Relaxed structures from a DFT study of atomic I adsorbed on bare Cu(111)

They can include metastable forms and reference structures, such as a clean host or a free molecule. Learned potentials proposed many of the starting structures, and made any amorphous part.

A slab (Cu64I), relaxed in rev-vdW-DF2 with the first 32 atoms held:
65
Lattice="10.204 0 0 -5.102 8.8369 0 0 0 23.3059" pbc="T T F"
Cu 0 1.473 5.066
Cu 2.551 1.473 5.066
Cu 5.102 1.473 5.066
Cu 7.653 1.473 5.066
Cu -1.276 3.682 5.066
Cu 1.276 3.682 5.066
Cu 3.826 3.682 5.066
Cu 6.378 3.682 5.066
Cu -2.551 5.891 5.066
Cu 0 5.891 5.066
Cu 2.551 5.891 5.066
Cu 5.102 5.891 5.066
Cu -3.826 8.1 5.066
Cu -1.276 8.1 5.066
Cu 1.276 8.1 5.066
Cu 3.826 8.1 5.066
Cu 1.276 0.737 7.15
Cu 3.826 0.737 7.15
Cu 6.378 0.737 7.15
Cu 8.928 0.737 7.15
Cu 0 2.946 7.15
Cu 2.551 2.946 7.15
Cu 5.102 2.946 7.15
Cu 7.653 2.946 7.15
Cu -1.276 5.155 7.15
Cu 1.276 5.155 7.15
Cu 3.826 5.155 7.15
Cu 6.378 5.155 7.15
Cu -2.551 7.364 7.15
Cu 0 7.364 7.15
Cu 2.552 7.364 7.15
Cu 5.102 7.364 7.15
Cu 2.529 0.01 9.227
Cu 5.061 0.013 9.228
Cu 7.618 0.019 9.21
Cu 10.172 0.019 9.211
Cu 1.241 2.225 9.207
Cu 3.794 2.228 9.216
Cu 6.347 2.227 9.208
Cu 8.895 2.231 9.21
Cu -0.035 4.449 9.227
Cu 2.52 4.436 9.216
Cu 5.07 4.437 9.216
Cu 7.621 4.447 9.228
Cu -1.308 6.646 9.233
Cu 1.232 6.643 9.227
Cu 3.795 6.649 9.207
Cu 6.358 6.642 9.227
Cu -0.042 1.498 11.273
Cu 2.505 1.51 11.268
Cu 5.066 1.512 11.268
Cu 7.612 1.497 11.274
Cu -1.318 3.679 11.261
Cu 1.246 3.692 11.268
Cu 3.787 3.705 11.28
Cu 6.325 3.694 11.268
Cu -2.625 5.892 11.309
Cu -0.007 5.894 11.305
Cu 2.526 5.911 11.268
Cu 5.047 5.912 11.268
Cu -3.891 8.138 11.261
Cu 1.258 8.139 11.261
Cu 3.785 8.124 11.274
Cu -1.313 8.164 11.308
I -1.312 6.65 13.518

A slab (Cu64I), relaxed in vdW-DF2 with the first 32 atoms held:
65
Lattice="10.6168 0 0 -5.3084 9.1944 0 0 0 24.2489" pbc="T T F"
Cu 0 1.533 5.271
Cu 2.655 1.533 5.271
Cu 5.308 1.533 5.271
Cu 7.963 1.533 5.271
Cu -1.327 3.831 5.271
Cu 1.327 3.831 5.271
Cu 3.981 3.831 5.271
Cu 6.636 3.831 5.271
Cu -2.655 6.13 5.271
Cu 0 6.13 5.271
Cu 2.655 6.13 5.271
Cu 5.308 6.13 5.271
Cu -3.981 8.428 5.271
Cu -1.327 8.428 5.271
Cu 1.327 8.428 5.271
Cu 3.981 8.428 5.271
Cu 1.327 0.766 7.439
Cu 3.981 0.766 7.439
Cu 6.636 0.766 7.439
Cu 9.289 0.766 7.439
Cu 0 3.065 7.439
Cu 2.655 3.065 7.439
Cu 5.308 3.065 7.439
Cu 7.963 3.065 7.439
Cu -1.327 5.363 7.439
Cu 1.327 5.363 7.439
Cu 3.981 5.363 7.439
Cu 6.636 5.363 7.439
Cu -2.655 7.662 7.439
Cu 0 7.662 7.439
Cu 2.655 7.662 7.439
Cu 5.308 7.662 7.439
Cu 2.649 -0.001 9.601
Cu 5.275 0.002 9.604
Cu 7.942 0.012 9.571
Cu 10.595 0.013 9.572
Cu 1.304 2.309 9.572
Cu 3.962 2.313 9.583
Cu 6.617 2.309 9.575
Cu 9.268 2.311 9.571
Cu -0.025 4.625 9.602
Cu 2.636 4.608 9.583
Cu 5.287 4.607 9.583
Cu 7.945 4.625 9.605
Cu -3.984 6.901 9.602
Cu -1.348 6.908 9.618
Cu 1.291 6.903 9.602
Cu 3.961 6.91 9.572
Cu -0.021 1.544 11.734
Cu 7.944 1.543 11.733
Cu 2.626 1.562 11.727
Cu 5.293 1.565 11.727
Cu -1.349 3.798 11.707
Cu 1.322 3.826 11.728
Cu 3.96 3.843 11.744
Cu 6.599 3.828 11.727
Cu 2.656 6.137 11.729
Cu 5.268 6.139 11.728
Cu 3.96 8.44 11.734
Cu -4.041 8.463 11.707
Cu 1.345 8.464 11.707
Cu -2.726 6.106 11.778
Cu 0.031 6.112 11.769
Cu -1.343 8.502 11.778
I -1.345 6.906 14.105

A slab (Cu64I), relaxed in RPBE with the first 32 atoms held:
65
Lattice="10.3882 0 0 -5.1941 8.9965 0 0 0 23.7268" pbc="T T F"
Cu 0 1.5 5.158
Cu 2.598 1.5 5.158
Cu 5.194 1.5 5.158
Cu 7.792 1.5 5.158
Cu -1.299 3.749 5.158
Cu 1.299 3.749 5.158
Cu 3.895 3.749 5.158
Cu 6.493 3.749 5.158
Cu -2.598 5.998 5.158
Cu 0 5.998 5.158
Cu 2.598 5.998 5.158
Cu 5.194 5.998 5.158
Cu -3.895 8.247 5.158
Cu -1.299 8.247 5.158
Cu 1.299 8.247 5.158
Cu 3.895 8.247 5.158
Cu 1.299 0.75 7.279
Cu 3.895 0.75 7.279
Cu 6.493 0.75 7.279
Cu 9.089 0.75 7.279
Cu 0 2.999 7.279
Cu 2.598 2.999 7.279
Cu 5.194 2.999 7.279
Cu 7.792 2.999 7.279
Cu -1.299 5.248 7.279
Cu 1.299 5.248 7.279
Cu 3.895 5.248 7.279
Cu 6.493 5.248 7.279
Cu -2.598 7.497 7.279
Cu 0 7.497 7.279
Cu 2.598 7.497 7.279
Cu 5.194 7.497 7.279
Cu 2.575 0.009 9.394
Cu 5.151 0.012 9.396
Cu 7.755 0.019 9.373
Cu 10.356 0.019 9.375
Cu 1.263 2.266 9.37
Cu 3.863 2.269 9.379
Cu 6.461 2.267 9.372
Cu 9.055 2.271 9.373
Cu -0.037 4.531 9.394
Cu 2.565 4.517 9.38
Cu 5.161 4.517 9.379
Cu 7.759 4.53 9.396
Cu -1.332 6.767 9.4
Cu 1.251 6.763 9.394
Cu 3.863 6.769 9.37
Cu 6.474 6.762 9.394
Cu -0.043 1.525 11.469
Cu 2.55 1.538 11.464
Cu 5.157 1.54 11.465
Cu 7.749 1.524 11.471
Cu -1.343 3.743 11.458
Cu 1.268 3.76 11.465
Cu 3.855 3.772 11.477
Cu 6.438 3.761 11.465
Cu -2.67 6 11.518
Cu -0.01 6.003 11.514
Cu 2.572 6.017 11.465
Cu 5.138 6.018 11.464
Cu -3.964 8.286 11.458
Cu -1.337 8.309 11.517
Cu 1.282 8.288 11.458
Cu 3.853 8.271 11.47
I -1.337 6.771 13.769
